Relaxed surfaces of GeSe2 (P42/nmc)

Miller indices refer to the conventional cell with roughly a = 7.5 Å, c = 11.4 Å. A slab's termination, or an adsorbate's site, needn't be the most stable one. Unless it was free, the lattice is the bulk crystal's, which may come from another functional.

A (001) slab (8 Ge and 16 Se atoms), relaxed in r2SCAN+rVV10 with the first 8 atoms held:
24
Lattice="7.4825 0 0 0 7.4825 0 0 0 25.0874" pbc="T T F"
Ge 1.889 3.741 11.04
Ge 5.593 3.741 11.04
Se 0 0 12.538
Se 0 3.741 12.493
Se 3.741 3.741 12.549
Se 3.741 0 12.594
Ge 1.852 0 14.047
Ge 5.631 0 14.047
Se 3.741 3.741 6.945
Se 3.741 0 7.03
Ge 3.741 1.906 8.475
Ge 3.741 5.577 8.475
Se 1.759 1.769 9.741
Se 5.724 1.769 9.741
Se 1.759 5.713 9.741
Se 5.724 5.713 9.741
Se 1.982 1.972 15.347
Se 5.5 1.972 15.347
Se 1.982 5.511 15.347
Se 5.5 5.511 15.347
Ge 0 1.836 16.613
Ge 0 5.647 16.613
Se 0 0 18.142
Se 0 3.741 18.057

A (201) slab (24 Ge and 48 Se atoms), relaxed in r2SCAN+rVV10 with the first 36 atoms held:
72
Lattice="7.4825 0 0 0 23.5723 0 0 0 26.5243" pbc="T T F"
Ge 3.741 5.923 11.029
Ge 1.852 11.822 11.011
Ge 5.631 11.822 11.011
Ge 3.741 17.721 10.993
Se 0 1.51 11.504
Se 3.741 1.457 11.487
Se 3.741 13.2 11.472
Se 0 13.253 11.49
Ge 0 8.787 11.948
Ge 1.889 2.888 11.966
Ge 5.593 2.888 11.966
Ge 0 20.561 11.983
Se 1.98 21.826 12.272
Se 5.503 21.826 12.272
Se 1.98 9.97 12.479
Se 5.503 9.97 12.479
Se 3.741 18.5 13.246
Se 0 6.809 13.278
Se 3.741 6.766 13.264
Se 0 18.542 13.26
Se 1.761 15.339 14.046
Se 5.721 15.339 14.046
Se 1.761 3.483 14.253
Se 5.721 3.483 14.253
Ge 3.741 4.748 14.541
Ge 3.741 16.522 14.576
Ge 1.852 22.421 14.559
Ge 5.631 22.421 14.559
Se 3.741 0.227 15.02
Se 0 0.28 15.038
Se 3.741 12.055 15.034
Se 0 12.108 15.052
Ge 0 7.588 15.531
Ge 1.889 13.486 15.513
Ge 5.593 13.486 15.513
Ge 0 19.385 15.496
Se 1.633 18 6.888
Se 5.577 18.432 7.168
Ge 3.436 19.585 7.231
Se 3.834 14.807 7.62
Se 7.429 14.824 7.733
Ge 0.22 9.931 8.004
Ge 1.913 16.105 8.214
Ge 5.594 16.307 8.183
Se 2.06 11.317 8.738
Se 5.62 10.817 8.865
Se 0.684 7.784 9.736
Se 3.053 7.934 9.756
Se 0.659 19.71 9.756
Se 3.038 19.87 9.887
Se 1.816 4.646 10.449
Se 5.737 4.783 10.465
Se 5.83 16.809 10.528
Se 1.883 16.306 10.598
Se 1.858 9.002 15.927
Se 5.394 8.5 15.996
Se 5.487 20.526 16.059
Se 1.926 20.663 16.076
Se 0.703 5.439 16.638
Se 3.082 5.598 16.768
Se 0.688 17.375 16.769
Se 3.057 17.525 16.788
Se 5.603 14.492 17.659
Se 1.682 13.992 17.787
Ge 5.629 9.001 18.341
Ge 1.828 9.204 18.311
Ge 3.521 15.378 18.52
Se 3.795 10.485 18.791
Se 7.39 10.502 18.904
Ge 0.305 5.723 19.293
Se 5.647 6.877 19.356
Se 2.108 7.309 19.636

A (112) slab (24 Ge and 48 Se atoms), relaxed in r2SCAN+rVV10 with the first 36 atoms held:
72
Lattice="10.5819 0 0 0 15.3913 0 0 0 25.6505" pbc="T T F"
Ge 1.31 0.037 10.821
Se 5.291 5.983 10.792
Ge 9.272 7.732 10.821
Se 5.291 13.679 10.792
Se 0 2.033 10.908
Se 5.291 2.025 10.901
Se 0 9.729 10.908
Se 5.291 9.721 10.901
Ge 3.981 4.021 10.987
Se 0 5.771 11.016
Ge 6.6 11.717 10.987
Se 0 13.466 11.016
Se 2.645 0.174 12.791
Se 2.491 4.058 12.825
Se 8.091 4.058 12.825
Ge 6.6 5.895 12.762
Se 7.936 7.869 12.791
Se 2.491 11.754 12.825
Se 8.091 11.754 12.825
Ge 3.981 13.591 12.762
Se 7.936 0.247 12.86
Ge 6.6 2.221 12.889
Se 2.645 7.942 12.86
Ge 3.981 9.916 12.889
Se 0 2.345 14.634
Se 0 10.041 14.634
Ge 3.981 4.095 14.663
Se 0 6.083 14.743
Ge 6.6 11.79 14.663
Se 0 13.779 14.743
Ge 9.272 0.384 14.829
Se 5.291 6.091 14.75
Ge 1.31 8.079 14.829
Se 5.291 13.787 14.75
Se 5.291 2.133 14.858
Se 5.291 9.829 14.858
Se 0.367 1.54 6.722
Se 10.215 9.236 6.722
Ge 8.666 7.369 6.869
Ge 1.916 15.065 6.869
Se 10.309 5.181 7.29
Se 0.273 12.877 7.29
Se 8.639 3.998 8.458
Se 1.943 11.694 8.458
Se 8.025 0.118 8.652
Ge 9.73 1.837 8.688
Se 2.557 7.814 8.652
Ge 0.852 9.532 8.688
Se 2.752 3.979 8.96
Se 7.83 11.674 8.96
Ge 1.303 5.862 9.089
Se 7.715 7.623 9.077
Ge 9.278 13.557 9.089
Se 2.867 15.318 9.077
Se 7.715 0.493 16.574
Ge 1.303 2.254 16.562
Se 2.867 8.189 16.574
Ge 9.278 9.95 16.562
Se 2.752 4.137 16.691
Se 7.83 11.833 16.691
Se 2.557 0.302 16.999
Ge 9.73 6.279 16.962
Se 8.025 7.998 16.999
Ge 0.852 13.975 16.962
Se 8.639 4.118 17.192
Se 1.943 11.813 17.192
Se 10.309 2.935 18.361
Se 0.273 10.63 18.361
Ge 8.666 0.747 18.782
Ge 1.916 8.442 18.782
Se 0.367 6.576 18.929
Se 10.215 14.271 18.929
